Relaxed surfaces of BaHfSe3 (Pnma)

Miller indices refer to the conventional cell with roughly a = 7.4 Å, b = 10.4 Å, c = 7.2 Å. A slab's termination, or an adsorbate's site, needn't be the most stable one. Unless it was free, the lattice is the bulk crystal's, which may come from another functional.

A (100) slab (8 Ba, 8 Hf and 24 Se atoms), relaxed in r2SCAN+rVV10:
40
Lattice="7.2065 0 0 0 10.3557 0 0 0 29.9191" pbc="T T F"
Se 5.817 5.36 7.977
Se 5.817 10.174 7.977
Se 3.612 2.589 9.233
Se 3.076 7.767 9.15
Ba 6.922 2.589 9.339
Hf 3.883 5.286 9.486
Hf 3.883 10.248 9.486
Ba 7.075 7.767 9.817
Se 1.461 0.273 10.863
Se 1.461 4.905 10.863
Se 5.054 5.509 11.694
Se 5.054 10.025 11.694
Ba 3.401 2.589 12.552
Hf 0.177 0.006 13.07
Se 6.672 2.589 13.066
Hf 0.177 5.172 13.07
Se 0.451 7.767 13.102
Ba 3.683 7.767 13.622
Se 2.196 0.377 14.616
Se 2.196 4.8 14.616
Se 5.799 5.555 15.303
Se 5.799 9.978 15.303
Ba 0.08 2.589 16.297
Se 4.054 2.589 16.817
Hf 3.781 5.183 16.849
Hf 3.781 10.35 16.849
Se 3.069 7.767 16.853
Ba 7.004 7.767 17.367
Se 1.45 0.331 18.225
Se 1.45 4.847 18.225
Se 5.064 5.45 19.056
Se 5.064 10.083 19.056
Ba 3.471 2.589 20.102
Hf 0.28 0.108 20.433
Hf 0.28 5.07 20.433
Ba 3.319 7.767 20.58
Se 0.009 7.767 20.686
Se 6.679 2.589 20.769
Se 2.214 0.182 21.942
Se 2.214 4.996 21.942

A (100) slab with CO added as an adsorbate (8 Ba, 1 C, 8 Hf, 1 O and 24 Se atoms), relaxed in r2SCAN+rVV10 with the first 20 atoms held:
42
Lattice="7.2065 0 0 0 10.3557 0 0 0 29.9191" pbc="T T F"
Se 5.817 5.36 6.727
Se 5.817 10.174 6.727
Se 3.076 7.767 7.9
Se 3.612 2.589 7.983
Ba 6.922 2.589 8.089
Hf 3.883 5.286 8.236
Hf 3.883 10.248 8.236
Ba 7.075 7.767 8.567
Se 1.461 0.273 9.613
Se 1.461 4.905 9.613
Se 5.054 5.509 10.444
Se 5.054 10.025 10.444
Ba 3.401 2.589 11.302
Hf 0.177 0.006 11.82
Se 6.672 2.589 11.816
Hf 0.177 5.172 11.82
Se 0.451 7.767 11.852
Ba 3.683 7.767 12.372
Se 2.196 0.377 13.366
Se 2.196 4.8 13.366
Se 5.779 9.984 14.046
Se 5.809 5.562 14.054
Ba 0.094 2.57 15.046
Se 4.061 2.59 15.555
Hf 3.791 5.176 15.587
Se 3.076 7.761 15.615
Hf 3.751 10.355 15.616
Ba 7.011 7.796 16.108
Se 1.462 0.333 16.995
Se 1.459 4.849 16.975
Se 5.083 5.436 17.795
Se 5.077 10.108 17.812
Ba 3.461 2.599 18.826
Hf 0.296 5.082 19.187
Ba 3.306 7.759 19.226
Hf 0.251 0.107 19.276
Se 0.008 7.751 19.428
Se 6.682 2.617 19.535
Se 2.251 0.171 20.728
Se 2.237 5.008 20.689
C 6.381 10.317 21.354
O 5.966 10.263 22.403

A (100) slab with CO added as an adsorbate (8 Ba, 1 C, 8 Hf, 1 O and 24 Se atoms), relaxed in r2SCAN+rVV10 with the first 20 atoms held:
42
Lattice="7.2065 0 0 0 10.3557 0 0 0 29.9191" pbc="T T F"
Se 5.817 5.36 6.727
Se 5.817 10.174 6.727
Se 3.076 7.767 7.9
Se 3.612 2.589 7.983
Ba 6.922 2.589 8.089
Hf 3.883 5.286 8.236
Hf 3.883 10.248 8.236
Ba 7.075 7.767 8.567
Se 1.461 0.273 9.613
Se 1.461 4.905 9.613
Se 5.054 5.509 10.444
Se 5.054 10.025 10.444
Ba 3.401 2.589 11.302
Hf 0.177 0.006 11.82
Se 6.672 2.589 11.816
Hf 0.177 5.172 11.82
Se 0.451 7.767 11.852
Ba 3.683 7.767 12.372
Se 2.196 0.377 13.366
Se 2.196 4.8 13.366
Se 5.8 5.555 14.054
Se 5.8 9.979 14.054
Ba 0.077 2.589 15.051
Se 4.047 2.589 15.566
Hf 3.779 5.184 15.598
Se 3.068 7.767 15.595
Hf 3.779 10.351 15.597
Ba 7.002 7.767 16.122
Se 1.45 0.328 16.983
Se 1.45 4.85 16.983
Se 5.067 5.44 17.801
Se 5.067 10.093 17.801
Ba 3.465 2.589 18.856
Hf 0.273 0.107 19.188
Hf 0.274 5.072 19.189
Ba 3.317 7.767 19.302
Se 7.202 7.767 19.445
Se 6.675 2.589 19.529
Se 2.204 0.183 20.706
Se 2.205 4.995 20.706
C 4.061 7.785 22.274
O 4.176 7.795 23.391
